Relaxed structures from a DFT study of the coincidence interface of B20 CoSi(001) with O-terminated α-quartz SiO2(0001)

They can include metastable forms and reference structures, such as a clean host or a free molecule. Learned potentials proposed many of the starting structures, and made any amorphous part.

A slab (Co69O84Si104), relaxed in r2SCAN with the first 21 atoms held:
257
Lattice="8.7644 0 0 -4.3822 17.5288 0 0 0 31.2705" pbc="T T F"
Si 1.695 1.97 24.104
Si 6.077 4.474 24.104
Si 1.695 6.979 24.104
Si 6.077 9.483 24.104
Si 1.695 11.987 24.104
Si -2.687 14.491 24.104
Si 1.695 16.995 24.104
O 1.939 0.484 24.743
O 6.322 2.988 24.743
O 1.939 5.492 24.743
O 6.322 7.996 24.743
O 1.939 10.5 24.743
O -2.443 13.004 24.743
O 1.939 15.508 24.743
O 5.561 0.484 25.271
O 1.179 2.988 25.271
O 5.561 5.492 25.271
O 1.179 7.996 25.271
O 5.561 10.5 25.271
O 1.179 13.004 25.271
O -3.204 15.508 25.271
Si 0.196 2.132 5.777
Si 4.579 2.132 5.774
Co -0.613 4.328 5.812
Co 3.77 4.329 5.809
Si 0.195 6.514 5.76
Si 4.579 6.516 5.756
Co -0.609 8.723 5.809
Co 3.774 8.725 5.809
Si 0.201 10.908 5.777
Si 4.584 10.911 5.777
Co -0.605 13.106 5.83
Co 3.777 13.108 5.83
Si 0.204 15.286 5.784
Si 4.585 15.286 5.785
Co -0.609 17.481 5.826
Co 3.772 17.481 5.826
Si 1.585 0.014 6.392
Si 5.968 0.015 6.393
Si 1.582 4.391 6.38
Si 5.964 4.393 6.38
Si 1.587 8.785 6.378
Si 5.969 8.787 6.378
Si -2.793 13.169 6.4
Si 1.59 13.169 6.4
Co 2.425 2.164 6.611
Co 6.807 2.165 6.616
Co 2.426 6.548 6.588
Co 6.808 6.549 6.593
Co -1.953 10.942 6.615
Co 2.43 10.941 6.612
Co -1.949 15.317 6.623
Co 2.432 15.317 6.627
Si 3.795 0.856 7.914
Si 8.173 0.854 7.916
Co 0.288 3.078 7.897
Co 4.673 3.077 7.896
Si -0.595 5.229 7.896
Si 3.791 5.231 7.891
Co 0.287 7.458 7.878
Co 4.673 7.461 7.875
Si -0.592 9.617 7.899
Si 3.797 9.622 7.898
Co 0.297 11.848 7.903
Co 4.677 11.849 7.905
Si -0.584 14.003 7.921
Si 3.799 14 7.924
Co 0.299 16.233 7.906
Co 4.673 16.232 7.906
Si 2.424 3.048 8.716
Si 6.8 3.055 8.721
Si 2.424 7.433 8.688
Si 6.802 7.44 8.695
Si -1.954 11.831 8.725
Si 2.436 11.821 8.729
Si -1.954 16.215 8.719
Si 2.431 16.209 8.733
Co 1.539 0.913 8.784
Co 5.927 0.914 8.786
Co 1.541 5.281 8.757
Co 5.926 5.291 8.758
Co 1.542 9.676 8.76
Co 5.922 9.682 8.768
Co -2.833 14.058 8.792
Co 1.551 14.057 8.787
Co 3.732 4.37 10.034
Co -0.66 8.746 10.041
Co 3.738 8.748 10.03
Co 3.746 0.004 10.057
Co 8.121 0.009 10.076
Si 0.222 2.233 10.131
Si 4.617 2.229 10.141
Co -0.667 4.368 10.052
Si 0.217 6.589 10.089
Si 4.609 6.598 10.093
Si 0.232 10.976 10.117
Co -0.634 13.148 10.075
Co 3.761 13.143 10.083
Si 0.258 15.392 10.125
Si 4.62 15.39 10.12
Si 4.623 10.998 10.152
Si 1.616 0.067 10.945
Si 5.994 0.067 10.943
Si 1.602 4.421 10.908
Si 5.971 4.452 10.929
Co 2.48 6.538 10.916
Co 6.848 6.56 10.947
Si 1.605 8.784 10.872
Si 5.981 8.816 10.901
Co -1.897 10.969 10.944
Si 1.636 13.178 10.918
Co -1.895 15.359 10.945
Co 2.482 2.17 10.972
Co 6.846 2.217 11.004
Co 2.485 10.934 10.976
Si -2.756 13.21 10.973
Co 2.489 15.358 10.988
Co 0.249 3.155 12.216
Co 4.644 3.162 12.236
Co 0.268 7.476 12.166
Co 4.614 7.496 12.179
Co 0.3 11.859 12.213
Co 0.297 16.296 12.236
Co 4.662 16.285 12.227
Co 4.71 11.892 12.293
Si -0.539 14.069 12.329
Si 8.173 0.841 12.399
Si 3.807 9.625 12.428
Si 3.869 14.077 12.38
Si 3.809 0.916 12.511
Si -0.592 5.31 12.484
Si 3.803 5.287 12.469
Si -0.577 9.617 12.45
Si 2.423 3.147 13.05
Si 2.413 7.5 13.029
Si 6.823 7.564 13.016
Co 1.602 9.651 13.034
Co 5.989 9.658 12.999
Co 1.626 14.067 13.031
Si -1.926 16.291 13.038
Co 5.974 1.006 13.132
Co 1.631 5.364 13.097
Si -1.865 11.764 13.102
Co -2.729 14.143 13.144
Co 1.612 1.001 13.201
Si 6.776 3.307 13.161
Co 5.95 5.462 13.155
Si 2.363 11.751 13.181
Si 2.408 16.301 13.227
Co 8.101 1.987 14.282
Co 3.539 13.097 14.36
Co -0.669 13.33 14.412
Co -2.803 12.479 14.912
Co 1.468 15.028 14.977
Si 1.641 4.872 15.144
Si 5.769 6.328 15.146
Si 1.553 9.67 15.128
Si 1.572 0.144 15.167
Si 5.811 1.615 15.154
O -0.22 14.895 15.663
O 4.556 7.198 15.782
O 4.397 12.289 15.848
O 2.841 14.157 15.785
O 4.663 2.346 15.991
O 2.861 4.26 15.998
O 0.341 10.192 16.012
O -1.364 12.258 16.015
O -1.572 17.113 16.035
O -4.129 17.28 16.039
O 7.19 1.605 16.091
O 0.316 4.801 16.055
O 2.701 9.058 16.054
O 7.013 6.495 16.173
Si -0.701 15.951 16.81
Si 3.794 8.171 16.869
Si -0.623 11.149 16.94
Si 3.724 13.357 16.929
Si 3.843 3.38 16.957
Si -0.586 5.757 17.036
Si 8.216 0.735 17.065
O 0.57 16.746 17.437
O 4.907 4.403 17.586
O 0.401 6.866 17.643
O 4.799 9.193 17.559
O 4.79 14.347 17.587
O 0.486 1.803 17.653
O -1.572 10.131 17.735
O 2.992 7.24 17.892
O 0.341 12.006 17.88
O -1.523 15.165 17.924
O 2.99 2.51 17.989
O 2.888 12.543 18.002
O 7.475 4.795 18.094
O 3 17.403 18.093
Si 5.98 9.527 18.634
Si 1.634 6.918 18.729
Si -2.798 14.534 18.707
Si 1.581 16.905 18.726
Si 1.674 1.958 18.78
Si 6.042 4.457 18.781
Si 1.622 11.996 18.862
O 1.839 5.45 19.334
O 1.939 10.5 19.34
O -2.451 13.099 19.329
O 1.963 0.495 19.358
O 6.168 2.981 19.374
O 6.367 8.135 19.35
O 1.812 15.459 19.357
O 5.502 10.638 19.684
O 5.458 0.496 19.752
O 5.625 5.629 19.774
O 1.287 8.032 19.81
O -3.266 15.588 19.813
O 1.193 2.998 19.882
O 1.295 12.984 20.064
Si 5.77 1.901 20.538
Si 5.9 7.064 20.507
Si 1.5 9.473 20.537
Si -2.923 12.023 20.479
Si -2.916 16.995 20.544
Si 1.449 4.452 20.569
Si 1.476 14.485 20.634
O 4.473 12.537 21.148
O 0.099 -0.001 21.177
O 4.407 2.405 21.208
O 0.075 4.953 21.217
O 4.506 7.525 21.152
O 0.109 9.963 21.167
O 0.082 14.968 21.249
O 7.02 1.791 21.527
O -1.657 6.907 21.54
O -1.699 11.829 21.491
O 2.7 4.377 21.562
O 2.701 9.387 21.583
O 2.732 14.497 21.622
O -1.703 16.859 21.572
Si 8.165 0.937 22.321
Si 3.788 3.432 22.327
Si -0.59 5.96 22.326
Si 3.804 8.446 22.319
Si -0.589 10.935 22.293
Si 3.804 13.48 22.315
Si -0.592 15.964 22.355
O 0.551 1.897 22.904
O 4.973 4.361 22.878
O 0.579 6.897 22.894
O 4.951 9.396 22.908
O 0.554 11.883 22.906
O 4.985 14.401 22.887
O 0.571 16.929 22.896
O 7.444 0.012 23.406
O 3.05 2.536 23.419
O 7.425 5.059 23.408
O 3.062 7.507 23.381
O -1.335 10.027 23.378
O 3.042 12.547 23.368
O -1.312 15.062 23.453

A slab (Co65O84Si100), relaxed in r2SCAN with the first 21 atoms held:
249
Lattice="8.7644 0 0 -4.3822 17.5288 0 0 0 31.2705" pbc="T T F"
Si 1.695 1.97 24.104
Si 6.077 4.474 24.104
Si 1.695 6.979 24.104
Si 6.077 9.483 24.104
Si 1.695 11.987 24.104
Si -2.687 14.491 24.104
Si 1.695 16.995 24.104
O 1.939 0.484 24.743
O 6.322 2.988 24.743
O 1.939 5.492 24.743
O 6.322 7.996 24.743
O 1.939 10.5 24.743
O -2.443 13.004 24.743
O 1.939 15.508 24.743
O 5.561 0.484 25.271
O 1.179 2.988 25.271
O 5.561 5.492 25.271
O 1.179 7.996 25.271
O 5.561 10.5 25.271
O 1.179 13.004 25.271
O -3.204 15.508 25.271
Si 1.58 2.633 6.599
Si 5.966 2.627 6.613
Si 1.577 7.047 6.643
Si 5.961 7.042 6.644
Si -2.802 15.763 6.647
Co 0.771 0.439 6.659
Co 5.16 0.433 6.681
Co 5.155 4.849 6.667
Co 0.771 4.855 6.659
Co 0.77 9.242 6.728
Co 5.151 9.24 6.729
Si -2.8 11.407 6.695
Si 1.585 11.415 6.704
Co 0.773 13.589 6.741
Co 5.15 13.585 6.727
Si 1.586 15.763 6.671
Si 2.969 0.502 7.23
Si 2.967 4.913 7.219
Si 7.35 4.911 7.232
Si 7.353 0.502 7.25
Si -1.416 9.299 7.29
Si 2.965 9.301 7.286
Si -1.416 13.654 7.292
Si 2.964 13.651 7.304
Co -0.57 2.667 7.439
Co 3.813 2.667 7.429
Co -0.575 7.072 7.482
Co 3.805 7.071 7.481
Co -0.572 11.437 7.541
Co -0.565 15.799 7.501
Co 3.809 15.801 7.504
Co 3.81 11.438 7.553
Si 0.798 1.348 8.739
Co 1.672 3.587 8.709
Co 6.061 3.573 8.728
Co -2.705 16.726 8.747
Si 5.176 1.345 8.751
Si 0.793 5.746 8.752
Si 5.173 5.738 8.752
Co 1.68 7.974 8.78
Co 6.056 7.968 8.777
Si 0.802 10.134 8.831
Si 5.183 10.123 8.833
Co -2.689 12.343 8.821
Co 1.689 12.345 8.838
Si -3.588 14.496 8.802
Si 0.802 14.497 8.825
Co 1.688 16.72 8.785
Si -0.57 3.558 9.536
Si 3.804 3.565 9.517
Co 2.933 1.398 9.589
Co 7.316 1.407 9.608
Co 2.917 5.811 9.62
Co 7.304 5.79 9.611
Si -0.575 7.946 9.601
Si 3.812 7.945 9.598
Si -0.583 16.714 9.594
Si 3.811 16.695 9.606
Co -1.441 10.18 9.713
Co 2.914 10.198 9.709
Si -0.549 12.299 9.674
Si 3.799 12.324 9.666
Co -1.45 14.531 9.659
Co 2.921 14.567 9.701
Co 0.736 0.501 10.887
Co 5.165 0.484 10.893
Si 1.635 2.712 10.918
Co 0.752 4.868 10.89
Co 5.12 4.862 10.879
Co 0.747 9.248 10.938
Co 5.11 13.655 10.942
Si 5.996 2.685 10.971
Si 1.625 7.126 11.027
Si 5.996 7.099 10.975
Co 5.101 9.243 10.966
Si -2.744 11.483 11.029
Co 0.787 13.616 10.961
Si -2.758 15.889 10.952
Si 1.636 15.874 11.11
Si 1.644 11.449 11.257
Co 3.841 2.71 11.7
Si 2.977 4.897 11.715
Si 7.357 4.907 11.726
Si 7.365 0.58 11.803
Co -0.492 2.69 11.752
Co -0.521 7.086 11.818
Si 2.939 9.241 11.782
Si -1.32 13.687 11.812
Co -0.555 15.885 11.767
Si 3.113 0.604 11.86
Co 3.85 7.068 11.865
Si -1.315 9.326 11.896
Co 3.9 11.509 11.893
Si 2.966 13.732 11.894
Co 3.903 15.842 11.857
Co -0.476 11.484 11.98
Co 6.034 3.581 13.028
Co 6.027 7.93 13.043
Co -2.728 12.388 13.044
Co -2.639 16.828 12.971
Co 1.644 3.575 13.1
Si 0.769 5.768 13.134
Si 0.863 1.378 13.212
Si 5.167 5.692 13.233
Co 0.833 14.713 13.238
Co 1.882 16.799 13.213
Co 1.61 7.968 13.31
Si 5.205 10.086 13.313
Si -3.54 14.52 13.31
Co 1.723 12.536 13.409
Co 4.896 1.296 13.453
Co 2.897 10.219 13.706
Si 3.89 3.521 13.773
Si -0.556 3.635 13.835
Co 2.893 5.724 13.831
Co 7.336 5.708 13.844
Co -1.421 14.652 13.764
Co 7.457 1.517 13.867
Si 3.861 8.067 14.047
Co -1.422 10.043 13.961
Co 3.141 14.729 13.974
Si -0.667 7.823 14.145
Si 3.955 12.384 14.14
Si -0.498 16.83 14.06
Si -0.756 12.436 14.184
Si 4.111 16.871 14.189
Si 1.457 9.386 15.134
Si 1.826 4.363 15.213
Si 1.347 13.995 15.251
Si 5.628 1.579 15.398
O -0.904 6.772 15.533
O 4.116 7.645 15.632
O -0.952 16.482 15.631
O -0.01 9.958 15.654
O 4.345 12.28 15.747
O -1.157 12.155 15.795
O 4.494 17.045 15.809
O 7.187 1.409 15.917
O 2.984 3.527 16.003
O 2.822 14.32 15.998
O 0.707 4.776 16.307
O 0.356 14.377 16.467
O 2.232 9.203 16.555
O 4.909 2.029 16.743
Si -0.358 5.907 16.841
Si -0.585 11.021 16.81
Si 8.3 0.6 16.872
Si 3.825 13.324 16.888
Si 3.555 8.354 17.004
Si -0.372 15.746 16.968
Si 3.888 3.152 17.307
O 0.607 1.673 17.427
O 4.964 14.251 17.499
O 7.239 5.109 17.6
O 4.677 9.311 17.613
O 0.688 16.8 17.558
O 4.727 4.436 17.737
O 0.433 6.96 17.744
O -1.657 10.208 17.658
O 0.587 11.669 17.655
O 3.059 7.231 18.032
O 3.019 12.521 18.002
O -1.489 15.308 18.009
O 3.171 17.411 18.079
O 2.958 2.497 18.391
Si 5.922 9.619 18.615
Si 6.072 4.629 18.651
Si -2.743 14.551 18.708
Si 1.507 1.908 18.799
Si 1.668 6.922 18.823
Si 1.716 11.958 18.791
Si 1.76 17.007 18.776
O 6.386 3.201 19.333
O 6.371 8.261 19.345
O 1.759 0.468 19.421
O 1.804 5.424 19.365
O -2.342 13.145 19.367
O 2.049 10.557 19.48
O 1.937 15.59 19.481
O 5.66 0.687 19.7
O 5.764 5.76 19.718
O 5.51 10.729 19.678
O 0.879 3.002 19.791
O 1.198 13.086 19.797
O -3.353 15.535 19.812
O 1.342 8.05 19.9
Si 5.929 2.097 20.475
Si 1.337 4.39 20.543
Si 5.931 7.174 20.494
Si -2.884 12.082 20.495
Si 1.525 9.5 20.611
Si 1.458 14.488 20.584
Si -3.011 16.926 20.584
O 4.539 2.527 21.146
O 4.505 7.566 21.131
O 0.009 4.996 21.201
O 0.103 9.982 21.174
O 4.502 12.575 21.152
O 0.056 14.953 21.201
O 4.401 17.431 21.268
O 7.124 1.925 21.522
O 2.597 4.22 21.517
O -1.692 11.853 21.534
O -1.654 7.019 21.566
O 2.648 14.366 21.637
O -1.743 16.81 21.553
O 2.681 9.408 21.702
Si 8.162 0.969 22.333
Si 3.786 3.413 22.303
Si -0.616 6.012 22.319
Si 3.81 8.438 22.342
Si -0.586 10.946 22.311
Si 3.797 13.458 22.337
Si -0.601 15.94 22.327
O 0.583 1.896 22.888
O 4.911 4.386 22.918
O 0.582 6.907 22.896
O 4.966 9.39 22.908
O 0.573 11.896 22.895
O 4.947 14.42 22.912
O 0.569 16.89 22.889
O 7.408 0.098 23.435
O 3.075 2.473 23.387
O 7.393 5.096 23.387
O 3.085 7.471 23.392
O -1.324 10.038 23.4
O 3.078 12.504 23.403
O -1.314 15.035 23.433

A slab (Co68O84Si103), relaxed in r2SCAN with the first 21 atoms held:
255
Lattice="8.7644 0 0 -4.3822 17.5288 0 0 0 31.2705" pbc="T T F"
Si 1.695 1.97 24.104
Si 6.077 4.474 24.104
Si 1.695 6.979 24.104
Si 6.077 9.483 24.104
Si 1.695 11.987 24.104
Si -2.687 14.491 24.104
Si 1.695 16.995 24.104
O 1.939 0.484 24.743
O 6.322 2.988 24.743
O 1.939 5.492 24.743
O 6.322 7.996 24.743
O 1.939 10.5 24.743
O -2.443 13.004 24.743
O 1.939 15.508 24.743
O 5.561 0.484 25.271
O 1.179 2.988 25.271
O 5.561 5.492 25.271
O 1.179 7.996 25.271
O 5.561 10.5 25.271
O 1.179 13.004 25.271
O -3.204 15.508 25.271
Si 0.228 3.577 5.943
Si 4.608 3.577 5.943
Si 0.241 7.974 5.95
Si 4.619 7.976 5.948
Co 3.797 1.393 5.999
Co 8.179 1.391 5.995
Co -0.57 5.785 5.992
Co 3.808 5.788 5.985
Co -0.57 10.172 6.007
Co 3.808 10.175 6.008
Si 0.236 12.356 5.971
Si 4.614 12.352 5.973
Co -0.585 14.543 6.017
Co 3.796 14.541 6.02
Si -4.161 16.719 5.965
Si 0.224 16.722 5.966
Si 1.61 1.456 6.565
Si 5.991 1.453 6.566
Si 1.624 5.852 6.56
Si 6.005 5.851 6.554
Si 1.623 10.234 6.572
Si 6.006 10.235 6.568
Si -2.771 14.605 6.584
Si 1.608 14.603 6.58
Co 2.456 3.614 6.779
Co 6.84 3.613 6.773
Co -1.912 8.006 6.779
Co 2.467 8.006 6.793
Co -1.918 12.384 6.808
Co 2.46 12.379 6.823
Co -1.931 16.757 6.801
Co 2.451 16.75 6.806
Co 0.312 0.144 8.076
Co 4.699 0.137 8.088
Si -0.56 2.299 8.077
Si 3.815 2.293 8.08
Co 0.333 4.528 8.06
Co 4.707 4.527 8.058
Si -0.539 6.694 8.076
Si 3.832 6.686 8.073
Co 0.354 8.912 8.078
Co 4.718 8.917 8.071
Si -0.541 11.07 8.095
Si 3.832 11.061 8.109
Co 0.337 13.291 8.105
Co 4.704 13.291 8.096
Si -0.566 15.443 8.099
Si 3.814 15.439 8.112
Si 2.439 0.124 8.904
Si 6.828 0.112 8.903
Co 5.95 2.352 8.931
Si 2.464 4.505 8.886
Si 6.844 4.507 8.869
Co 1.585 6.748 8.95
Co 5.967 6.751 8.922
Si -1.913 8.893 8.886
Si 2.482 8.889 8.915
Si -1.931 13.264 8.92
Si 2.453 13.257 8.936
Co 1.57 2.367 8.951
Co 1.583 11.113 8.973
Co 5.972 11.12 8.961
Co -2.817 15.497 8.972
Co 1.556 15.496 8.983
Co 3.758 1.439 10.221
Co 8.142 1.449 10.222
Co -0.597 5.825 10.203
Co 3.766 5.833 10.21
Co -0.586 10.183 10.201
Co -0.592 14.553 10.221
Si 0.27 3.683 10.293
Si 4.645 3.666 10.277
Si 4.672 8.068 10.296
Co 3.788 10.208 10.266
Si 4.663 12.429 10.312
Co 3.751 14.577 10.266
Si -4.133 16.828 10.305
Si 0.323 8.08 10.356
Si 0.276 12.38 10.387
Si 0.227 16.779 10.367
Si 6.037 5.883 11.037
Si 1.618 1.512 11.121
Si 6.005 1.478 11.066
Co 2.52 3.62 11.132
Co 6.897 3.64 11.101
Si 1.651 5.896 11.092
Co -1.817 8.042 11.113
Co 2.547 8.045 11.145
Si 1.638 10.23 11.139
Si 6.098 10.313 11.147
Co -1.854 12.427 11.135
Si -2.685 14.676 11.146
Co 2.496 16.777 11.117
Co -1.941 16.854 11.117
Co 2.531 12.393 11.167
Si 1.571 14.608 11.154
Co 4.701 4.588 12.333
Co 0.256 0.197 12.42
Co 4.691 0.203 12.401
Co 0.282 4.601 12.373
Co 4.739 8.963 12.37
Co 4.714 13.315 12.374
Si -0.53 2.323 12.542
Co 0.329 13.216 12.512
Co -0.577 15.443 12.529
Si 3.83 15.424 12.535
Si -0.516 6.738 12.603
Si 3.85 6.754 12.623
Co 0.387 8.926 12.566
Si 3.827 2.369 12.68
Si 3.895 11.046 12.68
Co 6.035 6.843 13.145
Si 2.492 0.24 13.232
Co 6.026 2.391 13.193
Si 2.521 4.663 13.176
Co 1.675 6.778 13.187
Si -1.897 8.961 13.217
Co 1.672 11.075 13.17
Si -1.849 13.474 13.237
Co 1.641 15.54 13.22
Si 6.831 0.202 13.311
Si 6.804 4.671 13.265
Co -2.631 11.279 13.332
Si 2.528 13.208 13.325
Co -2.82 15.636 13.347
Co 1.624 2.499 13.37
Si 2.572 8.943 13.718
Si -0.43 10.769 13.91
Co -0.792 3.333 14.522
Co 3.55 16.244 14.592
Co 1.412 14.32 14.955
Si 6.075 6.826 15.202
Si 6.098 2.229 15.287
Si 1.545 3.557 15.281
O 3.042 8.875 15.34
Si 5.674 11.971 15.287
Si -2.805 16.444 15.328
O -0.213 10.555 15.532
O 4.314 12.675 15.756
O 0.27 4.449 15.89
O 2.91 14.876 15.924
O -4.101 17.241 15.983
O 7.416 1.735 16.119
O -1.415 6.445 16.07
O 0.065 14.551 16.107
O 4.82 2.202 16.245
O 4.864 7.15 16.173
O 2.742 3.876 16.311
O -1.599 16.635 16.351
O -2.079 12.071 16.54
Si 3.844 8.328 16.665
Si 3.699 13.748 16.842
Si -0.817 11.101 16.947
Si 8.376 0.796 17.045
Si -0.424 5.536 16.955
Si -0.467 15.686 17.1
Si 3.939 3.201 17.183
O 4.778 9.459 17.365
O 0.776 1.775 17.555
O 0.63 6.544 17.559
O 4.941 14.508 17.551
O 0.664 16.73 17.593
O 4.913 4.371 17.677
O 0.321 11.908 17.702
O 2.927 7.617 17.755
O -1.438 9.891 17.81
O 2.763 12.864 17.805
O 7.502 4.698 18.013
O 7.512 0.009 18.116
O 3.26 2.305 18.309
O -1.288 14.995 18.296
Si 5.931 9.485 18.562
Si 1.728 7.024 18.663
Si 1.591 12.129 18.689
Si 6.108 4.412 18.801
Si -2.744 14.513 18.807
Si 1.745 16.959 18.787
Si 1.776 1.962 18.865
O 6.136 8.024 19.201
O 2.014 10.69 19.282
O 6.264 2.942 19.399
O -2.602 13.029 19.365
O 2.048 15.537 19.447
O 1.84 0.533 19.542
O 2.118 5.695 19.479
O 1.187 8.203 19.595
O 1.229 3.202 19.706
O 5.525 10.554 19.682
O 5.574 0.492 19.847
O 5.73 5.541 19.848
O 1.165 13.114 19.866
O -3.281 15.562 19.89
Si 1.533 9.582 20.408
Si 1.527 4.585 20.535
Si 5.882 7.03 20.485
Si -2.964 11.934 20.511
Si 5.817 1.917 20.59
Si 1.496 14.516 20.601
Si -2.982 16.958 20.657
O 0.114 5.066 21.124
O 0.168 10.036 21.121
O 4.435 2.425 21.216
O 4.508 7.446 21.189
O 4.44 12.397 21.225
O 0.112 15.043 21.212
O 4.392 17.443 21.277
O 2.745 9.351 21.43
O -1.621 7.006 21.476
O -1.707 11.807 21.493
O 7.033 1.848 21.624
O 2.675 4.34 21.611
O 2.691 14.351 21.644
O -1.749 16.852 21.663
Si 3.789 3.418 22.35
Si -0.598 6.007 22.274
Si 3.801 8.444 22.282
Si -0.572 10.934 22.28
Si 3.812 13.411 22.347
Si 8.157 0.946 22.378
Si -0.586 15.963 22.366
O 0.582 1.897 22.886
O 4.946 4.368 22.909
O 0.564 6.905 22.91
O 4.945 9.39 22.897
O 0.563 11.896 22.901
O 4.989 14.37 22.875
O 0.574 16.938 22.904
O 7.383 5.073 23.314
O 3.073 2.504 23.44
O 3.03 7.553 23.364
O -1.327 10.011 23.355
O -1.291 15.024 23.45
O 7.457 0.048 23.492
O 3.083 12.517 23.452
